Relaxed crystal structures

BaTiO3 (C2221), relaxed in r2SCAN:
{"group": "C222_1", "cell": {"a": 5.791, "b": 9.966, "c": 9.488}, "sites": [["Ba", "4a", 0.013, 0, 0], ["Ba", "4b", 0, 0.3337, 0.25], ["Ti", "8c", 0.0248, 0.3342, 0.8891], ["O", "4a", 0.492, 0, 0], ["O", "4b", 0, 0.812, 0.25], ["O", "8c", 0.2243, 0.4106, 0.7578], ["O", "8c", 0.2463, 0.2501, 0.0027]]}

BaTiO3 (P63mc), relaxed in r2SCAN:
{"group": "P6_3mc", "cell": {"a": 5.762, "c": 9.503}, "sites": [["Ba", "2a", 0, 0, 0], ["Ba", "2b", "1/3", "2/3", 0.2482], ["Ti", "2b", "1/3", "2/3", 0.614], ["Ti", "2b", "1/3", "2/3", 0.8911], ["O", "6c", 0.4986, 0.5014, 0.9897], ["O", "6c", 0.8154, 0.6308, 0.2392]]}

Ba2TiO4 (Cmcm), relaxed in r2SCAN:
{"group": "Cmcm", "cell": {"a": 5.683, "b": 5.695, "c": 13.308}, "sites": [["Ba", "8f", 0, 0.2476, 0.6052], ["Ti", "4c", 0, 0.2627, 0.25], ["O", "8g", 0.2463, 0.4908, 0.25], ["O", "8f", 0, 0.2411, 0.398]]}

BaTiO3 (I4cm), relaxed in r2SCAN:
{"group": "I4cm", "cell": {"a": 7.978, "c": 8.166}, "sites": [["Ba", "4a", 0, 0, 0], ["Ba", "4b", 0.5, 0, 0.0005], ["Ti", "8c", 0.2568, 0.7568, 0.2587], ["O", "8c", 0.2498, 0.7498, 0.9833], ["O", "16d", 0.25, 0.9964, 0.2405]]}

BaTiO3 (P4bm), relaxed in r2SCAN:
{"group": "P4bm", "cell": {"a": 7.995, "c": 4.066}, "sites": [["Ba", "2a", 0, 0, 0], ["Ba", "2b", 0.5, 0, 0.0012], ["Ti", "4c", 0.2573, 0.7573, 0.5167], ["O", "4c", 0.2481, 0.7481, 0.9694], ["O", "8d", 0.2499, 0.995, 0.4829]]}
